Relaxed surfaces of GaAl4Sb5 (I-4)

Miller indices refer to the conventional cell with roughly a = 9.8 Å, c = 6.2 Å. A slab's termination, or an adsorbate's site, needn't be the most stable one. Unless it was free, the lattice is the bulk crystal's, which may come from another functional.

A (312) slab (20 Al, 5 Ga and 25 Sb atoms), relaxed in r2SCAN with the first 10 atoms held:
50
Lattice="7.5547 0 0 2.5166 17.8073 0 0 0 23.0233" pbc="T T F"
Al 3.776 -0.001 11.508
Sb 3.768 2.674 11.516
Ga 1.26 3.56 11.512
Sb 1.262 6.221 11.51
Al 6.3 7.119 11.514
Sb 6.3 9.793 11.502
Al 3.779 10.688 11.513
Sb 3.78 13.361 11.521
Al 8.81 14.242 11.515
Sb 8.813 16.916 11.512
Sb 3.923 2.767 6.908
Sb 1.409 6.338 6.892
Sb 6.461 9.918 6.908
Sb 3.924 13.465 6.893
Sb 8.948 17.029 6.903
Ga 4.139 0.257 7.676
Al 1.627 3.826 7.69
Al 6.668 7.393 7.669
Al 4.144 10.948 7.67
Al 9.182 14.509 7.682
Al 2.467 7.088 9.247
Al 4.984 3.533 9.26
Sb 5.002 6.214 9.339
Sb 2.48 9.771 9.344
Ga 7.516 10.654 9.262
Sb 7.519 13.323 9.347
Al 4.988 14.205 9.25
Sb 5.002 16.887 9.342
Al 10.028 17.774 9.255
Sb 7.515 2.647 9.356
Sb 7.52 2.643 13.671
Sb 5.002 6.207 13.679
Sb 2.478 9.768 13.678
Sb 7.516 13.336 13.689
Sb 5.001 16.889 13.679
Al 4.988 3.527 13.776
Al 2.472 7.084 13.772
Al 7.501 10.655 13.766
Ga 4.996 14.219 13.762
Al 10.024 17.769 13.775
Al 4.148 0.262 15.349
Al 1.629 3.826 15.338
Ga 6.655 7.377 15.35
Al 4.142 10.95 15.345
Al 9.182 14.516 15.358
Sb 3.924 2.779 16.129
Sb 1.394 6.342 16.124
Sb 6.44 9.887 16.118
Sb 3.941 13.475 16.114
Sb 8.964 17.032 16.136

A (120) slab (20 Al, 5 Ga and 25 Sb atoms), relaxed in r2SCAN:
50
Lattice="6.1694 0 0 0 21.8079 0 0 0 23.0167" pbc="T T F"
Sb 4.543 2.178 6.894
Sb 4.562 6.553 6.9
Sb 4.565 10.896 6.898
Sb 4.523 15.266 6.912
Sb 4.55 19.625 6.895
Al 5.813 -0.001 7.679
Al 5.814 4.357 7.681
Ga 5.831 8.725 7.679
Al 5.821 13.092 7.674
Al 5.82 17.44 7.673
Al 3.248 2.171 9.248
Al 3.242 6.544 9.244
Al 3.25 10.909 9.245
Al 3.25 19.627 9.247
Sb 1.696 4.358 9.333
Sb 1.692 8.728 9.341
Sb 1.698 13.093 9.334
Ga 3.245 15.268 9.27
Sb 1.696 17.442 9.337
Sb 1.686 21.803 9.344
Ga 0.113 0 11.508
Sb 4.725 2.175 11.508
Al 0.122 4.359 11.508
Sb 4.721 6.54 11.502
Al 0.119 8.723 11.513
Sb 4.722 10.904 11.508
Al 0.119 13.085 11.504
Sb 4.721 15.268 11.515
Al 0.122 17.449 11.508
Sb 4.725 19.633 11.508
Sb 1.686 0.005 13.672
Sb 1.696 4.366 13.679
Ga 3.245 6.54 13.747
Sb 1.698 8.715 13.683
Sb 1.692 13.08 13.675
Sb 1.696 17.45 13.683
Al 3.25 2.181 13.77
Al 3.25 10.899 13.772
Al 3.242 15.264 13.773
Al 3.248 19.637 13.768
Al 5.813 0.001 15.337
Al 5.82 4.367 15.343
Al 5.821 8.716 15.342
Ga 5.831 13.083 15.338
Al 5.814 17.451 15.335
Sb 4.55 2.183 16.122
Sb 4.523 6.542 16.105
Sb 4.565 10.912 16.118
Sb 4.562 15.254 16.117
Sb 4.543 19.63 16.123

A (100) slab (24 Al, 6 Ga and 30 Sb atoms), relaxed in r2SCAN with the first 24 atoms held:
60
Lattice="9.7528 0 0 0 12.3388 0 0 0 28.9092" pbc="T T F"
Ga 4.876 3.085 12.016
Sb 0 4.627 12.016
Ga 4.876 9.254 12.016
Sb 0 10.796 12.016
Sb 6.822 1.551 12.987
Al 1.955 6.167 12.992
Sb 6.822 7.721 12.987
Al 1.955 12.336 12.992
Al 8.777 3.087 13.972
Sb 3.906 4.618 13.962
Al 8.777 9.256 13.972
Sb 3.906 10.788 13.962
Al 5.852 0.002 14.938
Sb 0.971 1.533 14.948
Al 5.852 6.172 14.938
Sb 0.971 7.703 14.948
Al 2.921 3.082 15.917
Sb 7.808 4.636 15.922
Al 2.921 9.252 15.917
Sb 7.808 10.805 15.922
Ga 0 0 16.893
Sb 4.876 1.542 16.893
Ga 0 6.169 16.893
Sb 4.876 7.712 16.893
Sb 4.267 2.067 7.145
Sb 2.326 4.156 7.823
Sb 2.099 10.642 7.899
Ga 9.459 11.543 8.17
Al 6.345 2.682 8.597
Sb 8.959 7.478 8.838
Al 7.765 9.775 8.803
Al 3.713 0.129 8.989
Sb 8.747 1.612 9.041
Al 3.644 5.66 9.507
Al 0.956 9.252 9.926
Al 1.049 3.145 10.011
Sb 5.725 10.885 10.049
Sb 5.99 4.729 10.188
Al 7.769 0.024 11.039
Al 7.963 6.344 11.016
Sb 2.905 7.724 11.016
Sb 2.895 1.547 11.09
Sb 1.982 10.801 17.819
Al 6.67 3.252 17.893
Sb 1.972 4.639 17.893
Al 6.857 9.285 17.87
Sb 8.639 1.642 18.727
Al 3.827 0.06 18.9
Sb 8.906 7.806 18.854
Al 3.922 6.167 18.981
Al 1.231 2.575 19.404
Al 1.168 9.383 19.92
Sb 5.881 10.868 19.874
Sb 5.674 4.394 20.067
Al 6.868 6.691 20.101
Al 8.283 11.937 20.319
Ga 5.175 8.458 20.741
Sb 2.782 7.556 21.009
Sb 2.55 1.072 21.087
Sb 0.612 11.32 21.766

A (130) slab (32 Al, 8 Ga and 40 Sb atoms), relaxed in r2SCAN:
80
Lattice="6.1694 0 0 0 30.8411 0 0 0 26.6164" pbc="T T F"
Sb 4.736 2.511 7.528
Sb 1.17 18.059 7.542
Sb 5.46 28.58 7.563
Sb 4.688 7.02 7.981
Sb 1.2 22.468 8.039
Al 6.067 0.281 8.204
Al 5.934 4.704 8.514
Al 1.954 15.65 8.481
Sb 4.735 11.584 8.563
Al 2.456 20.139 8.569
Ga 5.874 9.215 8.969
Ga 2.471 24.55 9.038
Sb 1.428 27.097 9.108
Al 0.157 13.741 9.262
Al 3.487 28.855 9.457
Sb 4.408 15.64 9.633
Sb 1.966 0.215 9.807
Al 5.943 17.839 9.807
Al 3.443 2.427 9.881
Sb 1.822 4.556 10.17
Sb 4.497 20.05 10.246
Al 3.293 6.794 10.26
Al 6.045 22.251 10.387
Sb 1.783 9.007 10.595
Al 3.304 11.249 10.849
Sb 4.535 24.473 10.784
Al 0.041 26.56 11.358
Sb 1.567 13.235 11.491
Sb 4.777 28.719 11.763
Ga 2.997 15.414 11.877
Ga 0.31 30.786 11.947
Sb 1.34 17.54 12.035
Sb 4.945 2.134 12.092
Al 0.292 4.324 12.373
Al 2.907 19.706 12.39
Sb 4.837 6.474 12.455
Sb 1.425 21.933 12.585
Al 0.154 8.681 12.726
Al 3.064 24.045 13.011
Sb 4.696 10.801 13.125
Sb 1.611 26.208 13.492
Al 6.149 12.965 13.605
Al 3.239 28.328 13.89
Sb 4.51 15.076 14.031
Al 3.376 1.844 14.244
Al 5.991 17.304 14.227
Sb 1.752 30.535 14.161
Sb 1.861 4.034 14.524
Sb 4.425 19.469 14.581
Ga 3.395 6.223 14.67
Ga 6.081 21.595 14.739
Sb 1.692 8.29 14.853
Sb 4.652 23.775 15.126
Al 3.125 10.449 15.258
Sb 1.45 12.536 15.832
Al 0.219 25.76 15.767
Sb 4.868 28.002 16.022
Al 2.96 14.759 16.23
Sb 4.907 1.612 16.446
Sb 1.412 16.96 16.371
Al 0.208 30.215 16.357
Al 0.358 3.741 16.735
Sb 5.051 5.953 16.81
Al 2.858 19.17 16.809
Sb 1.324 21.369 16.984
Al 0.402 8.154 17.16
Al 3.241 23.268 17.355
Sb 4.513 9.912 17.509
Ga 5.556 12.46 17.578
Ga 2.789 27.795 17.647
Al 5.541 16.87 18.047
Al 2.849 1.464 18.102
Al 5.039 21.36 18.136
Sb 1.651 25.425 18.054
Al 2.982 5.887 18.412
Sb 4.285 14.541 18.577
Sb 1.603 29.989 18.636
Sb 1.652 3.657 19.089
Sb 2.376 8.429 19.053
Sb 4.254 18.95 19.075

A (101) slab (24 Al, 6 Ga and 30 Sb atoms), relaxed in r2SCAN with the first 28 atoms held:
60
Lattice="7.5547 0 0 -2.5191 14.898 0 0 0 30.1775" pbc="T T F"
Al 1.257 4.045 11.563
Al -0.003 11.494 11.563
Sb 1.249 6.6 12.354
Sb -0.011 14.049 12.354
Ga 0 0 12.61
Ga -1.26 7.449 12.61
Sb 0.003 2.544 13.387
Sb -1.257 9.993 13.387
Al 5.04 3.402 13.653
Al 3.781 10.851 13.653
Sb 5.04 5.963 14.425
Sb 3.781 13.412 14.425
Al 2.519 6.815 14.697
Al 1.26 14.264 14.697
Sb 3.78 1.919 15.488
Sb 2.52 9.368 15.488
Al 1.255 2.764 15.74
Al -0.005 10.213 15.74
Sb 1.258 5.321 16.52
Sb -0.001 12.77 16.52
Al 6.292 6.174 16.776
Al 5.033 13.623 16.776
Sb -0.011 1.28 17.568
Sb -1.27 8.729 17.568
Ga 5.036 2.129 17.824
Ga 3.776 9.578 17.824
Sb 5.039 4.673 18.601
Sb 3.779 12.122 18.601
Sb 3.539 3.766 7.208
Sb 2.826 1.002 7.869
Sb 1.453 7.902 7.933
Ga 1.576 5.276 8.049
Al 0.485 1.346 8.962
Al -0.841 8.699 8.993
Sb -0.95 11.358 9.003
Sb -0.206 3.843 9.286
Al 4.796 4.586 9.456
Al 4.274 12.027 9.961
Sb 4.981 7.156 10.244
Sb 3.795 14.64 10.207
Al 3.712 0.665 10.432
Al 2.463 8.047 10.436
Sb 2.515 10.596 11.29
Sb 3.752 3.143 11.388
Al 2.499 5.554 18.837
Al 1.218 12.89 18.948
Sb 3.755 0.599 19.596
Sb 2.424 8.145 19.591
Al 1.225 1.419 19.973
Al -0.139 9.023 20.002
Al -2.083 12.751 20.55
Sb 1.24 4.002 20.611
Sb 0.173 11.504 20.971
Al 6.332 4.97 21.061
Al 4.053 7.143 21.412
Al 5.434 1.238 21.536
Sb 0.169 0.024 22.005
Ga 3.322 4.785 22.006
Sb -1.021 7.496 22.009
Sb 5.267 3.396 23.011
